Relaxed structures: P63/mmc Hf(10-10) on Fm-3m GdSb(100)

6 cells of Hf(10-10) on 5 of GdSb(100), with [0001] along [01-3]; the film is strained by +3.1% and −2.0% in the plane and −0.7% along its normal. The learned potential PET-MAD placed the film on the substrate, for up to three pairs of terminations. DFT then relaxed up to 6 Å on each side of the interface, with the rest of the substrate held and the rest of the film rigid, and the same atoms of each slab alone.

The interface (Gd20Hf60Sb20), relaxed in r2SCAN+rVV10:
100
Lattice="4.4039 8.8078 0 -8.8078 4.4039 0 0 0 38.4" pbc="T T F"
Sb -0.003 0.007 7.494
Sb -4.406 4.411 7.494
Sb -0.002 4.411 7.494
Sb -4.406 8.815 7.494
Sb -0.002 8.815 7.494
Gd -2.206 2.21 7.738
Gd -6.61 6.614 7.738
Gd -2.206 6.614 7.738
Gd 2.198 6.614 7.738
Gd -2.206 11.018 7.738
Gd 0.002 0.006 10.646
Gd -4.402 4.41 10.646
Gd 0.002 4.41 10.646
Gd -4.402 8.814 10.646
Gd 0.002 8.814 10.646
Sb -2.203 2.208 10.724
Sb -6.606 6.612 10.724
Sb -2.203 6.612 10.724
Sb 2.201 6.612 10.724
Sb -2.203 11.016 10.724
Sb -0.018 0.02 13.713
Sb -4.41 4.429 13.716
Sb 0.015 4.391 13.716
Sb -4.378 8.801 13.712
Gd -2.233 2.216 13.781
Gd -6.601 6.612 13.78
Gd -2.163 6.604 13.781
Gd 2.207 6.598 13.834
Gd -2.198 11.03 13.835
Sb 0.004 8.814 13.881
Gd 0.091 4.196 16.707
Gd -4.48 4.625 16.707
Gd -4.185 8.74 16.681
Gd 4.2 8.888 16.682
Sb -2.422 2.401 16.961
Sb -1.967 6.419 16.959
Sb 2.281 6.42 17.086
Gd 0.006 8.815 17.061
Sb -2.266 11.208 17.086
Sb -6.598 6.612 17.454
Hf -4.716 2.735 19.362
Hf -7.478 4.428 19.401
Hf 0.329 6.085 19.363
Hf -5.715 8.795 19.401
Hf -1.824 1.352 19.526
Hf -2.561 7.466 19.525
Hf -2.193 4.409 19.591
Hf 3.107 7.332 19.899
Hf -3.09 10.295 19.897
Hf 0.577 3.043 20.076
Hf -4.963 5.777 20.077
Hf 0.008 8.814 20.386
Hf -0.316 0.675 22.003
Hf -3.243 2.339 21.983
Hf -6.203 3.574 21.968
Hf 1.819 5.243 21.969
Hf -1.142 6.479 21.984
Hf -4.068 8.143 22.004
Hf -6.596 6.611 22.712
Hf -0.665 3.635 22.849
Hf -3.72 5.183 22.849
Hf 1.473 8.117 22.846
Hf -1.453 9.509 22.847
Hf -4.395 11.015 22.843
Hf -1.824 1.473 24.733
Hf -4.76 2.941 24.733
Hf -7.696 4.409 24.733
Hf 0.378 5.877 24.733
Hf -2.558 7.345 24.733
Hf -5.494 8.813 24.733
Hf 0.745 2.939 25.592
Hf -2.191 4.407 25.592
Hf -5.127 5.875 25.592
Hf 2.947 7.343 25.592
Hf 0.011 8.811 25.592
Hf -2.925 10.279 25.592
Hf -0.362 0.74 27.458
Hf -3.298 2.208 27.458
Hf -6.234 3.676 27.458
Hf 1.84 5.144 27.458
Hf -1.096 6.612 27.458
Hf -4.032 8.08 27.458
Hf -0.727 3.677 28.339
Hf -3.663 5.145 28.339
Hf -6.599 6.613 28.339
Hf 1.475 8.081 28.339
Hf -1.461 9.549 28.339
Hf -4.397 11.017 28.339
Hf -1.829 1.479 30.143
Hf -4.765 2.947 30.143
Hf -7.701 4.415 30.143
Hf 0.373 5.883 30.143
Hf -2.563 7.351 30.143
Hf -5.499 8.819 30.143
Hf 0.741 2.949 31.002
Hf -2.195 4.417 31.002
Hf -5.131 5.885 31.002
Hf 2.943 7.353 31.002
Hf 0.007 8.821 31.002
Hf -2.929 10.289 31.002

The strained slab of P63/mmc Hf(10-10) alone (Hf60), relaxed in r2SCAN+rVV10:
60
Lattice="4.4039 8.8078 0 -8.8078 4.4039 0 0 0 25.6" pbc="T T F"
Hf -1.822 1.469 6.96
Hf -4.757 2.937 6.96
Hf -7.696 4.406 6.959
Hf 0.381 5.873 6.959
Hf -2.559 7.342 6.961
Hf -5.49 8.808 6.96
Hf 0.746 2.937 7.785
Hf -2.189 4.405 7.785
Hf -5.126 5.872 7.785
Hf 2.949 7.34 7.785
Hf 0.013 8.808 7.786
Hf -2.924 10.277 7.784
Hf -0.355 0.734 9.626
Hf -3.291 2.203 9.625
Hf -6.227 3.67 9.626
Hf 1.847 5.138 9.627
Hf -1.089 6.606 9.626
Hf -4.025 8.074 9.627
Hf -0.722 3.67 10.48
Hf -3.659 5.138 10.48
Hf -6.594 6.606 10.48
Hf 1.48 8.074 10.48
Hf -1.456 9.542 10.48
Hf -4.393 11.01 10.48
Hf -1.823 1.468 12.373
Hf -4.759 2.936 12.373
Hf -7.695 4.404 12.373
Hf 0.379 5.872 12.373
Hf -2.557 7.34 12.373
Hf -5.493 8.808 12.373
Hf 0.746 2.934 13.232
Hf -2.19 4.402 13.232
Hf -5.126 5.87 13.232
Hf 2.948 7.338 13.232
Hf 0.012 8.806 13.232
Hf -2.924 10.274 13.232
Hf -0.361 0.735 15.098
Hf -3.297 2.203 15.098
Hf -6.232 3.671 15.098
Hf 1.841 5.139 15.098
Hf -1.095 6.607 15.098
Hf -4.031 8.075 15.098
Hf -0.726 3.672 15.979
Hf -3.662 5.14 15.979
Hf -6.598 6.608 15.979
Hf 1.476 8.076 15.979
Hf -1.46 9.544 15.979
Hf -4.396 11.012 15.979
Hf -1.828 1.474 17.784
Hf -4.764 2.942 17.784
Hf -7.7 4.41 17.784
Hf 0.374 5.878 17.784
Hf -2.562 7.346 17.784
Hf -5.498 8.814 17.784
Hf 0.742 2.944 18.642
Hf -2.194 4.412 18.642
Hf -5.13 5.88 18.642
Hf 2.944 7.348 18.642
Hf 0.008 8.816 18.642
Hf -2.928 10.284 18.642
